Relaxed structures: amorphous SiO2/HfO2 with an oxide layer of 75% Ga and 25% B

Each slab has the added oxide between SiO2 below and HfO2 above. Learned potentials melted, quenched and relaxed it. DFT then relaxed only its middle, for up to 12 steps.

A slab (B2Ga6Hf24O108Si24), relaxed in r2SCAN:
164
Lattice="10.5 0 0 0 10.5 0 0 0 29" pbc="T T F"
O 3.771 7.743 5.458
O 9.585 5.311 5.561
O 9.933 0.17 5.736
O 9.465 2.635 5.684
O 1.26 6.575 5.735
O 5.697 9.625 5.739
O 1.648 9.165 5.836
O 7.476 1.032 6.099
O 9.752 8.157 6.115
O 6.062 6.858 6.229
Si 2.315 7.725 6.154
Si 5.131 8.196 6.245
Si 10.224 6.617 6.3
O 4.958 1.707 6.435
Si 9.016 1.282 6.452
Si 9.757 3.975 6.49
Si 0.182 9.459 6.452
Si 6.038 0.501 6.561
O 5.662 4.224 6.803
O 0.708 3.971 7.207
Si 4.71 3.021 7.373
O 3.136 3.356 7.401
Si 5.891 5.716 7.403
O 8.655 4.036 7.678
O 2.402 7.455 7.764
O 4.741 8.423 7.816
O 9.818 6.382 7.871
O 0.458 9.829 8.028
O 6.136 0.165 8.121
O 9.345 1.273 8.073
Si 1.774 3.389 8.272
O 4.539 5.926 8.295
O 7.151 5.95 8.392
Si 8.667 5.42 8.512
Si 3.788 7.325 8.571
O 1.317 1.88 8.703
Si 0.189 0.711 8.862
O 5.104 2.772 8.918
O 2.15 4.428 9.455
Si 6.031 10.489 9.687
O 6.782 9.073 9.891
O 9.277 5.426 10.046
O 3.208 7.151 10.057
O 10.1 0.002 10.264
O 6.701 1.333 10.357
Si 5.784 2.694 10.402
O 4.567 10.306 10.407
Si 2.724 5.604 10.48
O 6.543 4.092 10.785
O 4.193 5.097 10.964
O 6.675 6.675 11.014
O 10.216 7.772 11.035
O 1.322 5.84 11.241
Si 10.234 6.115 11.191
Si 6.801 8.27 11.294
Si 9.712 9.28 11.326
Si 5.743 5.372 11.426
O 4.765 2.491 11.644
O 8.191 8.966 11.886
Si 4.323 9.753 11.946
O 5.464 8.593 12.15
O 2.786 9.337 12.124
O 9.529 2.745 12.523
O 9.684 5.433 12.592
O 10.497 9.996 12.635
O 5.648 5.532 13.044
O 4.76 0.33 13.074
Si 4.769 1.941 13.169
O 3.327 6.264 13.236
Ga 9.897 1.161 13.298
O 1.278 3.94 13.283
Si 10.137 4.035 13.306
Ga 1.528 9.156 13.392
B 4.628 6.255 13.628
O 3.354 2.382 13.792
O 0.871 7.489 13.959
O 5.948 2.428 14.142
Si 1.956 2.884 14.32
O 0.868 1.63 14.429
O 8.764 0.895 14.707
O 4.821 7.031 14.756
Ga 2.742 7.141 14.764
O 9.848 3.885 14.954
B 10.369 7.651 14.957
O 2.538 9.054 14.982
O 9.834 8.877 15.092
O 6.764 9 15.6
Ga 8.385 9.799 15.716
O 2.135 3.598 15.769
O 10.118 6.597 15.764
Hf 6.353 2.883 16.036
O 5.683 4.825 16.039
Hf 9.891 1.948 16.173
O 2.353 6.032 16.164
Hf 0.586 5.021 16.403
Hf 5.935 6.88 16.505
Ga 5.428 9.979 16.491
Ga 2.304 9.939 16.585
O 3.808 0.47 16.702
O 6.449 0.949 16.811
O 0.997 0.754 16.87
O 8.116 2.757 16.989
Hf 3.778 4.591 17.046
O 4.74 8.423 17.14
O 9.106 0.307 17.228
O 4.747 2.818 17.249
O 7.629 7.049 17.426
O 0.188 3.205 17.57
O 4.532 6.171 17.883
O 1.569 8.944 17.992
O 0.696 5.497 18.352
Hf 7.564 1.126 18.604
Hf 0.275 0.154 18.688
Hf 3.999 1.375 18.664
O 2.866 3.85 18.681
O 7.142 9.752 18.724
Hf 0.63 7.454 19.146
Hf 4.188 7.986 19.13
O 9.767 9.028 19.121
O 4.002 9.973 19.08
Hf 7.823 7.959 19.174
Hf 1.076 3.579 19.284
O 1.984 1.505 19.444
O 5.824 1.584 19.536
O 9.451 1.425 19.566
O 9.361 6.67 19.736
O 2.494 6.99 19.706
O 5.962 7.253 19.702
O 0.655 2.855 21.294
O 4.161 2.854 21.288
O 7.659 2.855 21.291
O 0.66 8.105 21.304
O 4.162 8.106 21.304
O 7.664 8.109 21.305
O 0.659 0.328 21.491
O 4.16 0.327 21.49
O 7.66 0.327 21.498
O 0.661 5.58 21.492
O 4.161 5.58 21.487
O 7.66 5.582 21.492
Hf 2.41 1.444 21.774
Hf 5.91 1.442 21.776
Hf 9.409 1.445 21.78
Hf 2.412 6.697 21.785
Hf 5.911 6.697 21.784
Hf 9.411 6.698 21.786
Hf 0.66 4.108 22.878
Hf 4.16 4.107 22.872
Hf 7.658 4.107 22.876
Hf 0.66 9.362 22.887
Hf 4.159 9.361 22.887
Hf 7.66 9.359 22.891
O 2.411 2.815 23.243
O 5.909 2.813 23.245
O 2.41 0.011 23.308
O 5.907 0.008 23.312
O 9.411 0.01 23.312
O 9.406 2.815 23.251
O 2.412 5.255 23.305
O 5.908 5.254 23.305
O 9.41 5.255 23.306
O 2.41 8.067 23.258
O 5.911 8.065 23.26
O 9.413 8.067 23.261

A slab (B2Ga6Hf24O108Si24), relaxed in r2SCAN:
164
Lattice="10.5 0 0 0 10.5 0 0 0 29" pbc="T T F"
O 0.125 0.099 5.444
O 0.422 7.996 5.502
O 8.546 9.056 5.748
O 2.744 9.601 5.651
O 8.246 1.367 5.869
Si 1.164 9.407 5.91
O 8.871 6.288 6.012
O 7.656 3.997 6.053
Si 9.131 0.048 6.151
Si 9.46 7.758 6.232
O 4.395 0.877 6.601
O 6.388 6.367 6.588
O 4.925 8.612 6.666
Si 7.702 5.45 6.787
Si 3.871 9.848 6.836
Si 7.792 2.586 6.858
O 3.899 6.18 7.309
Si 5.206 7.167 7.349
O 3.931 3.467 7.412
O 6.352 2.299 7.512
O 1.158 9.436 7.522
Si 4.771 2.083 7.644
O 9.299 10.493 7.781
O 9.624 7.905 7.867
O 8.867 2.793 8.07
Si 3.706 4.853 8.244
Si 10.282 9.322 8.328
O 7.91 5.144 8.393
O 3.472 9.816 8.424
O 2.251 5.004 8.943
O 5.641 7.363 8.914
O 4.45 1.598 9.157
Si 8.786 3.986 9.181
O 4.91 4.92 9.385
O 10.28 4.422 9.58
Si 3.667 0.281 9.739
O 0.02 9.647 9.857
Si 5.483 6.277 10.093
Si 1.24 4.717 10.197
O 2.182 0.391 10.432
O 7.915 3.535 10.427
O 7.662 0.909 10.854
O 6.891 6.261 10.937
O 8.852 8.317 11.039
O 4.507 10.331 11.027
O 1.752 3.455 11.11
O 1.103 6.058 11.102
O 4.302 6.742 11.113
Si 1.03 10 11.129
Ga 8.886 10.144 11.142
O 6.415 8.763 11.258
Si 7.536 2.409 11.524
Si 7.522 7.635 11.599
O 1.468 8.587 11.795
O 10.414 0.235 12.027
Si 5.405 9.627 12.145
O 6.097 2.792 12.153
Si 1.285 7.062 12.347
O 8.714 2.501 12.64
Si 2.223 3.183 12.652
Si 4.146 7.022 12.693
O 3.599 3.902 12.934
O 4.533 8.561 13.047
O 6.2 0.077 13.166
O 2.36 1.613 13.216
O 2.647 6.736 13.151
O 7.702 7.506 13.195
Ga 5.37 3.985 13.305
O 5.141 6.001 13.493
O 0.155 6.801 13.491
O 0.996 3.781 13.556
Ga 8.751 1.478 14.046
O 7.249 4.58 14.033
Ga 6.814 6.37 14.173
B 0.102 3.512 14.525
O 9.096 10.323 14.663
Si 2.704 1.349 14.779
Ga 6.027 0.523 14.876
O 10.243 2.261 15.03
O 9.916 4.601 15.03
Si 10.498 6.165 14.967
O 4.324 1.251 15.093
O 7.294 1.964 15.25
O 5.265 3.794 15.277
O 1.908 0.144 15.506
O 2.425 2.703 15.69
O 9.292 6.969 15.705
Hf 7.202 3.902 15.875
O 1.317 6.221 15.9
Hf 10.378 0.255 16.023
O 6.78 6.289 16.036
O 6.309 9.838 16.189
Hf 4.137 2.858 16.593
Si 8.173 6.611 16.803
O 0.466 9.13 16.988
O 8.461 5.091 17.426
O 8.943 0.51 17.547
O 3.705 1.075 17.748
O 6.078 3.491 17.722
O 3.448 4.502 17.658
Hf 1.919 6.031 17.743
O 2.995 7.942 17.826
O 8.135 7.915 17.808
Hf 2.046 9.837 17.923
Hf 7.204 9.909 17.862
O 0.956 1.166 17.954
O 0.751 4.334 18.093
O 6.523 1.244 18.504
Ga 1.478 2.789 18.732
O 0.331 6.646 18.792
B 6.622 2.671 18.875
O 5.581 9.441 19.071
Hf 9.44 4.532 19.221
O 5.522 6.289 19.178
Hf 9.85 0.77 19.364
Hf 4.671 0.854 19.431
O 7.927 3.046 19.422
Hf 4.554 4.59 19.382
Hf 4.326 7.848 19.357
Hf 9.557 7.987 19.383
O 0.476 9.607 19.488
O 10.427 2.691 19.786
O 2.965 2.773 19.783
O 3.007 6.12 19.766
O 3.131 9.807 19.765
O 8.345 9.765 19.79
O 5.545 2.795 19.87
O 8.498 6.236 19.901
O 4.145 0.987 21.44
O 4.146 4.494 21.445
O 4.145 7.987 21.442
O 9.398 0.988 21.452
O 9.397 4.491 21.453
O 9.398 7.985 21.452
O 1.619 0.987 21.638
O 6.87 0.988 21.642
O 1.616 4.491 21.632
O 6.871 4.489 21.642
O 1.615 7.984 21.638
O 6.869 7.989 21.645
Hf 2.735 2.74 21.92
Hf 7.988 2.738 21.933
Hf 2.736 6.238 21.925
Hf 7.987 6.24 21.936
Hf 2.733 9.736 21.922
Hf 7.986 9.738 21.934
Hf 0.153 0.986 23.033
Hf 5.396 0.987 23.027
Hf 0.153 4.487 23.034
Hf 5.399 4.488 23.03
Hf 0.151 7.985 23.036
Hf 5.395 7.988 23.031
O 1.3 2.74 23.449
O 4.103 2.739 23.394
O 9.357 2.738 23.407
O 4.101 6.247 23.403
O 9.355 6.244 23.413
O 4.102 9.739 23.395
O 9.358 9.739 23.405
O 6.544 2.738 23.454
O 1.3 6.233 23.456
O 6.543 6.236 23.458
O 1.301 9.735 23.455
O 6.544 9.739 23.458

A slab (B2Ga6Hf24O108Si24), relaxed in r2SCAN:
164
Lattice="10.5 0 0 0 10.5 0 0 0 29" pbc="T T F"
O 7.008 1.477 5.448
O 7.602 4.289 5.481
O 7.91 9.407 5.534
O 3.692 1.853 5.649
O 3.615 4.779 5.749
O 8.846 6.849 5.707
O 2.352 7.379 5.824
O 5.194 10.15 5.852
O 0.074 8.82 6.057
Si 6.789 10.482 6.093
Si 7.038 2.917 6.218
O 2.514 9.981 6.15
Si 9.007 8.393 6.259
Si 3.836 0.393 6.402
Si 3.943 3.288 6.403
Si 7.943 5.652 6.354
Si 1.629 8.667 6.545
Si 2.973 6.073 6.571
O 6.534 6.389 6.666
O 5.534 3.272 6.759
O 1.665 5.462 7.323
O 8.116 2.613 7.384
O 2.869 3.189 7.633
O 4.109 6.675 7.577
O 8.678 5.124 7.718
O 6.96 10.434 7.713
O 0.127 3.354 7.936
O 8.649 8.45 7.858
O 3.984 0.674 8.008
Si 5.672 6.67 7.997
Si 1.584 4.051 8.101
Si 9.042 3.619 8.232
O 1.655 8.47 8.171
Si 7.398 9.168 8.634
O 6.181 8.06 8.693
O 5.913 5.393 8.965
Si 4.131 0.838 9.585
O 8.371 3.812 9.691
O 1.775 4.178 9.708
Si 1.563 8.554 9.793
O 5.431 1.753 9.976
Si 7.099 4.829 10.084
O 7.645 9.772 10.078
O 2.873 1.734 10.215
O 4.408 9.851 10.153
O 2.967 7.939 10.35
O 0.233 7.822 10.422
O 1.481 10.061 10.461
B 4.197 8.533 10.59
Si 2.654 3.286 10.715
O 7.654 6.168 10.764
O 4.126 3.852 10.952
Si 5.314 2.785 11.241
O 6.537 3.825 11.279
O 5.131 7.829 11.254
Si 7.773 10.006 11.667
Ga 6.702 7.224 11.864
O 8.731 0.735 11.971
Si 10.153 7.967 11.961
O 8.541 8.56 12.072
Si 1.663 10.235 12.088
O 1.98 3.472 12.184
O 6.278 10.058 12.371
O 3.275 10.205 12.403
O 4.938 1.801 12.512
O 10.181 6.557 12.688
O 0.661 9.069 12.669
O 1.067 1.123 12.75
Si 4.821 0.202 12.877
Si 1.099 2.661 13.213
O 10.068 3.264 13.192
Ga 8.899 1.777 13.428
O 6.823 6.755 13.559
Ga 9.759 5.218 13.777
B 6.936 5.511 14.092
O 7.286 1.845 14.175
O 8.121 4.875 14.34
O 4.627 10.268 14.434
O 5.816 4.858 14.547
O 3.151 7.874 14.553
O 1.58 2.86 14.806
O 2.031 10.268 14.976
O 9.617 1.061 15.1
Si 3.38 9.393 15.074
O 0.408 5.256 15.235
O 3.058 4.999 15.56
Si 1.612 4.291 15.687
Ga 0.74 0.638 15.761
Hf 7.476 1.276 15.997
Ga 3.155 6.936 16.11
Hf 5.091 4.486 16.277
O 6.6 10.113 16.391
O 5.978 2.532 16.574
O 3.749 9.041 16.643
O 4.745 6.409 16.944
O 1.279 4.063 17.3
O 1.051 1.025 17.506
O 1.892 7.098 17.483
O 8.768 1.48 17.657
O 9.336 7.449 17.78
Hf 5.288 9.603 17.779
O 3.88 3.764 17.854
O 9.328 4.34 17.941
O 6.374 4.691 17.947
O 3.933 0.828 18
Hf 0.087 5.998 18.042
Hf 10.45 2.609 18.187
Hf 5.274 2.324 18.5
O 6.376 8.056 18.49
Ga 5.548 6.31 18.664
O 6.262 0.469 18.918
Hf 2.467 0.639 19.319
Hf 2.722 4.22 19.419
Hf 7.879 4.424 19.428
Hf 8.192 7.724 19.383
Hf 2.506 7.805 19.436
Hf 8.067 0.907 19.503
O 1.506 2.539 19.512
O 1.433 9.443 19.465
O 1.453 5.857 19.582
O 6.871 2.697 19.692
O 3.99 9.26 19.658
O 4.036 6.063 19.771
O 9.4 2.51 19.926
O 9.399 6.03 19.882
O 6.911 6.106 19.938
O 8.902 9.579 19.855
O 3.988 2.565 20.026
O 2.883 0.785 21.56
O 8.133 0.768 21.559
O 2.884 4.279 21.553
O 8.133 4.269 21.554
O 2.883 7.788 21.556
O 8.133 7.772 21.557
O 5.412 4.276 21.749
O 0.163 0.779 21.755
O 5.413 0.777 21.752
O 0.162 4.276 21.755
O 0.16 7.781 21.756
O 5.412 7.78 21.751
Hf 4.297 2.527 22.038
Hf 9.548 2.526 22.041
Hf 4.301 6.028 22.035
Hf 9.55 6.025 22.04
Hf 4.296 9.529 22.042
Hf 9.546 9.528 22.044
Hf 1.633 0.781 23.146
Hf 6.882 0.771 23.144
Hf 1.638 4.279 23.141
Hf 6.885 4.271 23.139
Hf 1.635 7.782 23.143
Hf 6.883 7.772 23.142
O 2.931 2.534 23.515
O 8.177 2.52 23.512
O 2.934 6.031 23.507
O 8.182 6.016 23.512
O 2.928 9.533 23.517
O 8.177 9.517 23.518
O 0.487 2.531 23.571
O 5.736 2.525 23.566
O 0.493 6.031 23.566
O 5.74 6.025 23.563
O 0.486 9.533 23.573
O 5.735 9.524 23.57

A slab (B2Ga6Hf24O108Si24), relaxed in r2SCAN:
164
Lattice="10.5 0 0 0 10.5 0 0 0 29" pbc="T T F"
O 0.666 5.363 5.346
O 9.705 2.914 5.428
O 2.442 7.147 5.715
O 4.953 0.424 5.786
O 10.183 0.298 5.855
O 7.594 1.298 5.866
O 0.193 8.203 5.952
O 2.316 9.972 5.952
Si 9.18 1.547 6.204
Si 10.303 4.247 6.161
O 4.221 5.457 6.194
Si 0.956 6.766 6.169
O 5.508 2.968 6.321
O 4.506 8.368 6.414
Si 0.749 9.684 6.418
Si 6.073 1.426 6.468
O 6.653 5.391 6.459
Si 3.874 9.891 6.489
O 9.153 5.271 6.62
Si 3.725 6.947 6.651
Si 5.353 4.503 6.838
O 0.578 3.699 7.482
Si 7.882 5.614 7.465
O 9.308 1.839 7.803
O 0.909 6.389 7.768
O 6.154 0.969 8.034
O 7.91 7.113 8.115
O 0.769 9.697 8.051
O 3.804 10.355 8.053
O 3.369 6.848 8.248
O 5.13 4.514 8.46
Si 10.492 2.656 8.578
O 7.689 4.542 8.686
Si 4.909 0.551 9.003
O 1.204 1.643 8.956
Si 2.011 6.292 8.954
Si 0.707 0.136 9.35
Si 6.318 4.742 9.52
O 2.39 4.894 9.693
Si 7.502 7.314 9.697
O 9.701 0.207 9.885
O 4.135 1.764 9.87
O 7.275 8.878 9.887
O 9.973 3.215 9.99
O 6.255 6.298 10.017
O 1.505 7.253 10.171
O 1.639 10.084 10.524
O 5.239 10.306 10.46
O 6.443 3.639 10.659
Ga 8.412 9.908 10.744
O 8.646 6.882 10.764
Si 4.423 0.982 11.312
Si 2.664 4.566 11.27
Si 0.058 3.463 11.473
O 1.674 3.33 11.601
O 4.158 4.189 11.706
O 10.183 4.992 11.735
Si 1.569 7.245 11.809
Si 5.571 3.477 11.998
Si 9.383 6.324 12.078
Si 1.923 10.042 12.106
O 2.313 5.86 12.191
O 3.223 0.503 12.286
O 5.355 1.9 12.275
O 0.048 7.4 12.394
O 2.364 8.513 12.408
O 8.463 10.314 12.439
O 9.932 2.559 12.621
O 0.643 10.46 13.019
O 6.397 4.188 13.159
O 8.388 5.949 13.305
Si 9.601 10.389 13.584
B 9.762 2.593 14.02
Si 7.631 4.72 14.05
O 8.621 3.456 14.437
O 9.268 1.281 14.465
O 9.298 9.195 14.594
O 0.543 2.993 14.836
O 1.292 6.466 15.005
Ga 1.163 4.705 15.342
O 6.706 7.727 15.377
O 7.031 5.023 15.483
O 5.749 2.466 15.651
Hf 7.628 2.029 15.896
O 2.832 4.202 16.111
Hf 8.094 8.86 16.123
Ga 4.141 2.84 16.328
O 7.199 0.124 16.449
Ga 1.226 2.096 16.436
Ga 0.432 6.914 16.543
O 10.155 5.171 16.571
O 0.148 0.705 16.659
O 2.999 1.358 16.717
Hf 6.345 6.351 16.741
O 9.897 8.284 17.07
O 8.514 2.752 17.418
O 4.647 6.363 17.845
O 7.374 7.665 17.793
O 1.085 3.323 17.89
O 4.51 3.64 17.98
O 1.564 6.517 18.026
O 4.952 9.102 18.045
O 7.301 4.999 18.163
O 1.772 9.312 18.152
Hf 10.337 10.12 18.209
Hf 9.435 4.383 18.271
Hf 3.081 5.144 18.323
Hf 3.45 10.444 18.301
Ga 6.57 10.114 18.44
O 8.379 9.796 18.543
O 5.462 1.04 18.724
O 9.399 6.207 19.185
B 6.753 5.118 19.408
O 0.222 0.941 19.574
O 3.079 1.388 19.603
Hf 4.941 7.678 19.633
Hf 1.649 7.839 19.627
Hf 8.405 7.807 19.605
Hf 4.781 2.629 19.681
Hf 1.263 2.519 19.762
O 3.226 6.521 19.901
O 6.574 6.365 19.977
O 10.283 8.715 20.007
O 10.245 3.827 20.085
O 3.063 3.908 20.051
O 6.385 3.973 20.086
O 6.537 9.02 20.119
O 3.297 9.081 20.088
O 1.395 2.642 21.796
O 4.897 2.639 21.791
O 8.396 2.643 21.791
O 1.403 7.892 21.778
O 4.897 7.89 21.789
O 8.396 7.893 21.781
O 1.403 5.167 21.98
O 4.9 5.167 21.981
O 8.4 5.17 21.979
O 1.401 10.422 21.975
O 4.902 10.418 21.987
O 8.399 10.42 21.982
Hf 3.151 4.051 22.274
Hf 6.65 4.053 22.27
Hf 10.149 4.055 22.275
Hf 3.149 9.304 22.267
Hf 6.651 9.305 22.272
Hf 10.15 9.307 22.261
Hf 1.399 1.387 23.376
Hf 4.901 1.39 23.376
Hf 8.4 1.391 23.375
Hf 1.403 6.644 23.364
Hf 4.901 6.638 23.371
Hf 8.401 6.643 23.367
O 6.648 2.684 23.745
O 3.144 7.936 23.741
O 6.653 7.933 23.744
O 10.151 7.938 23.731
O 3.146 0.241 23.795
O 6.653 0.241 23.803
O 10.152 0.243 23.792
O 3.15 2.683 23.75
O 10.143 2.687 23.752
O 3.152 5.493 23.796
O 6.651 5.491 23.795
O 10.152 5.498 23.794

A slab (B2Ga6Hf24O108Si24), relaxed in r2SCAN:
164
Lattice="10.5 0 0 0 10.5 0 0 0 29" pbc="T T F"
O 6.724 8.22 5.33
O 9.567 7.525 5.352
O 1.742 6.793 5.808
O 4.538 7.1 5.851
Si 8.147 7.855 6.12
Si 0.199 6.823 6.33
Si 5.357 8.448 6.269
O 7.968 3.675 6.5
O 10.166 5.298 6.58
Si 3.17 6.574 6.58
O 4.016 9.436 6.611
O 6.979 1.038 6.793
O 5.403 3.307 6.78
O 3.407 5.007 6.831
O 8.493 9.266 6.902
O 7.877 6.436 6.964
Si 6.842 2.643 7.128
Si 8.683 5.002 7.186
O 6.141 8.973 7.626
Si 7.304 10.127 7.613
Si 4.506 4.257 7.747
O 0.11 7.643 7.732
O 3.148 7.397 7.984
Si 3.329 9.028 8.059
O 1.824 9.548 8.309
O 6.963 2.756 8.738
O 5.345 5.358 8.66
O 3.683 3.305 8.758
O 8.854 4.557 8.759
Si 0.592 8.653 8.896
O 7.638 0.006 9.14
O 9.391 1.949 9.386
O 4.172 9.455 9.375
O 10.077 9.801 9.379
Si 8.345 3.206 9.486
Si 9.036 0.415 9.825
O 0.844 7.746 10.2
Si 5.257 5.734 10.252
Si 3.609 3.265 10.425
O 4.374 7.083 10.553
Si 4.798 8.66 10.665
O 6.731 6.017 10.85
O 4.031 1.765 10.905
O 4.633 4.418 10.939
O 8.082 3.53 11.019
O 6.412 8.591 10.994
O 2.205 3.711 11.171
O 8.894 7.422 11.26
O 8.829 0.376 11.41
Si 10.489 7.175 11.45
O 0.453 5.644 11.637
Si 7.299 7.341 11.625
O 4.092 9.58 11.799
Si 4.087 0.676 12.126
Si 1.568 4.676 12.333
Si 7.899 3.621 12.593
O 0.488 8.057 12.721
Si 9.071 0.794 12.928
O 2.731 0.95 12.948
O 5.416 0.921 12.991
O 6.321 3.518 12.982
O 0.144 0.763 13.22
O 8.571 2.287 13.25
O 2.641 5.53 13.208
O 7.035 7.258 13.22
O 8.545 4.882 13.337
O 0.733 3.77 13.449
O 8.172 10.28 13.834
Si 1.558 0.63 13.949
B 0.412 8.558 13.95
Ga 6.419 0.277 14.275
O 1.492 9.471 14.297
Ga 7.5 5.97 14.412
Si 5.844 3.264 14.502
B 0.102 4.267 14.569
O 4.296 3.029 14.733
O 10.027 8.284 14.911
O 0.358 5.566 14.997
Ga 2.289 5.791 14.957
O 6.679 1.956 15.199
O 4.106 9.178 15.242
O 6.52 4.529 15.317
O 1.822 1.368 15.362
O 9.951 3.435 15.441
O 6.562 9.42 15.527
O 9.489 0.708 15.849
Ga 2.449 8.945 15.857
O 5.648 7.013 16.047
Hf 8.621 9.422 15.975
O 8.186 6.321 16.071
O 2.23 7.196 16.127
Hf 8.388 2.65 16.221
Si 5.283 8.573 16.159
O 2.918 4.797 16.346
Ga 9.969 6.519 16.548
Hf 3.577 2.813 16.573
Hf 0.59 1.228 17.046
O 4.398 1.086 17.138
O 1.431 9.755 17.135
Hf 6.361 5.593 17.393
O 9.408 8.143 17.418
O 5.085 3.814 17.537
O 1.69 2.857 17.565
O 7.892 4.054 17.594
O 4.956 8.991 17.724
O 7.866 10.076 17.707
O 9.265 2.01 17.91
O 0.515 5.889 17.881
Hf 2.454 5.848 18.093
O 4.625 6.186 18.362
O 6.899 7.186 18.748
Hf 4.981 0.54 18.922
O 1.064 0.862 18.953
O 2.703 7.659 19.03
Hf 8.246 8.744 19.041
Hf 1.5 9.31 19.116
O 6.471 1.932 19.242
O 3.691 2.18 19.449
Hf 8.272 3.088 19.352
Ga 5.139 3.389 19.373
Hf 4.926 7.823 19.396
Hf 1.621 2.716 19.616
O 2.784 4.549 19.645
O 10.203 3.59 19.842
O 6.63 4.497 19.758
O 10.105 9.315 19.792
O 6.39 9.566 19.802
O 3.369 9.947 19.765
O 1.393 0.917 21.39
O 4.905 0.919 21.387
O 8.398 0.924 21.387
O 1.401 6.167 21.382
O 4.896 6.169 21.384
O 8.397 6.172 21.381
O 1.399 3.637 21.578
O 4.898 3.64 21.574
O 8.398 3.645 21.582
O 1.396 8.89 21.579
O 4.897 8.891 21.584
O 8.397 8.895 21.578
Hf 3.148 4.756 21.865
Hf 6.647 4.758 21.864
Hf 10.149 4.756 21.865
Hf 3.147 10.004 21.87
Hf 6.647 10.01 21.872
Hf 10.147 10.01 21.871
Hf 1.397 2.171 22.973
Hf 4.898 2.172 22.969
Hf 8.397 2.172 22.973
Hf 1.396 7.417 22.968
Hf 4.896 7.419 22.971
Hf 8.396 7.422 22.966
O 3.15 0.875 23.339
O 6.651 0.877 23.347
O 10.145 0.876 23.348
O 3.147 6.123 23.34
O 6.646 6.126 23.339
O 10.149 6.126 23.336
O 3.148 3.317 23.395
O 6.645 3.32 23.394
O 10.148 3.319 23.396
O 3.144 8.566 23.398
O 6.647 8.568 23.397
O 10.145 8.567 23.395

A slab (B2Ga6Hf24O108Si24), relaxed in r2SCAN:
164
Lattice="10.5 0 0 0 10.5 0 0 0 29" pbc="T T F"
O 8.241 4.316 5.4
O 5.349 4.508 5.532
O 0.232 5.026 5.519
O 10.277 2.437 5.921
O 2.716 5.594 5.933
O 0.695 7.567 5.989
Si 9.689 3.949 6.105
Si 6.854 4.629 6.215
O 0.072 10.287 6.168
Si 1.188 6.043 6.337
O 2.595 9.152 6.348
O 8.18 1.117 6.362
Si 3.985 4.705 6.458
O 5.634 1.477 6.581
Si 9.772 1.103 6.72
O 3.477 3.138 6.697
O 6.851 6.189 6.724
Si 0.996 9.025 6.656
O 5.046 8.304 7.161
Si 7.044 1.832 7.276
Si 4.295 1.884 7.394
O 6.988 3.467 7.366
Si 3.743 9.258 7.498
O 3.729 0.395 7.711
O 9.613 4.097 7.733
O 4.532 5.652 7.708
Si 5.669 6.847 7.664
O 0.929 5.877 7.948
O 0.747 9.041 8.267
O 9.845 1.242 8.371
O 7.288 1.22 8.773
O 4.702 2.615 8.778
Si 10.188 5.199 8.771
O 3.22 8.6 8.891
O 8.946 6.193 9.055
O 6.398 7.083 9.089
Si 8.713 1.46 9.503
Si 1.72 8.838 9.548
O 2.452 3.575 9.813
Si 7.798 6.909 9.966
Si 3.882 2.89 10.127
O 0.269 4.782 10.194
O 8.654 2.851 10.358
O 2.041 10.108 10.448
O 8.583 8.266 10.476
O 9.12 0.412 10.641
O 0.784 7.968 10.566
Si 1.645 4.425 10.946
O 3.489 1.598 10.999
O 4.856 3.764 11.017
O 2.644 5.593 11.401
O 7.535 6.126 11.389
Si 9.917 8.216 11.439
Si 2.393 0.613 11.613
Si 8.441 3.16 11.937
Si 9.926 0.579 12.023
O 0.914 1.162 12.013
O 1.268 3.646 12.305
O 6.958 3.473 12.362
O 9.244 4.438 12.435
O 9.807 6.96 12.435
Si 5.381 3.76 12.545
O 9.964 9.523 12.464
Si 8.59 5.914 12.655
O 9.078 1.825 12.824
O 3.481 7.461 12.784
Si 3.339 5.897 12.858
O 3.135 0.117 12.976
O 4.811 5.183 13.082
O 4.974 2.558 13.499
Ga 3.632 8.897 13.786
Si 1.482 3.849 13.922
O 5.423 9.278 13.924
O 2.364 5.224 14.012
Ga 3.658 1.586 14.132
O 8.05 6.019 14.155
O 2.17 2.512 14.467
Ga 9.407 2.553 14.819
O 0.093 3.918 14.794
B 5.873 8.52 14.939
O 2.292 8.899 14.98
O 7.275 8.414 15.129
O 7.766 3.221 15.204
O 9.589 0.936 15.648
Ga 8.388 6.857 15.699
O 3.994 0.842 15.766
O 5.027 7.958 15.834
O 6.805 1.192 16.119
B 7.044 2.561 16.104
Hf 8.162 10.022 16.08
Ga 2.666 10.089 16.181
O 9.47 8.27 16.296
O 6.396 3.157 17.207
O 8.75 5.893 17.299
O 6.527 9.607 17.445
O 1.343 10.393 17.387
Hf 5.067 1.135 17.576
O 1.088 2.917 17.599
O 6.262 6.301 17.599
O 3.951 2.894 17.692
O 9.07 2.873 17.678
O 3.739 6.286 17.716
O 0.817 6.351 17.664
O 3.889 9.802 17.696
O 9.052 10.137 17.846
Ga 10.319 7.938 17.923
Hf 5.085 7.985 17.86
Hf 10.398 1.254 17.979
Hf 10.375 4.575 17.955
Hf 5.042 4.668 18.02
O 6.555 1.152 19.055
Hf 7.671 6.31 19.093
Hf 2.337 6.449 19.135
O 1.259 8.308 19.092
Hf 7.718 2.846 19.159
Hf 2.48 2.876 19.152
Hf 7.608 9.815 19.212
Hf 2.457 9.962 19.198
O 6.525 4.536 19.408
O 1.325 4.628 19.412
O 9.053 7.98 19.391
O 6.511 8.063 19.422
O 3.859 1.115 19.521
O 1.272 1.176 19.52
O 3.831 4.602 19.64
O 9.102 4.672 19.585
O 3.753 8.116 19.604
O 9.074 1.233 19.675
O 2.678 2.882 21.269
O 7.928 2.876 21.27
O 2.677 6.377 21.269
O 7.926 6.379 21.269
O 2.676 9.876 21.268
O 7.926 9.878 21.27
O 5.206 2.877 21.467
O 10.457 2.877 21.465
O 5.206 6.379 21.464
O 10.455 6.373 21.466
O 5.207 9.878 21.466
O 10.453 9.876 21.466
Hf 4.094 1.127 21.75
Hf 9.342 1.127 21.752
Hf 4.092 4.628 21.752
Hf 9.342 4.625 21.752
Hf 4.092 8.128 21.751
Hf 9.341 8.124 21.751
Hf 1.43 2.876 22.855
Hf 6.679 2.877 22.856
Hf 1.429 6.374 22.855
Hf 6.678 6.377 22.854
Hf 1.428 9.875 22.853
Hf 6.68 9.877 22.857
O 2.726 1.128 23.221
O 7.977 1.13 23.227
O 2.726 4.63 23.227
O 7.973 4.628 23.224
O 2.727 8.127 23.226
O 7.977 8.127 23.227
O 0.285 1.127 23.278
O 5.534 1.127 23.281
O 0.283 4.625 23.282
O 5.532 4.628 23.279
O 0.285 8.125 23.276
O 5.535 8.129 23.278
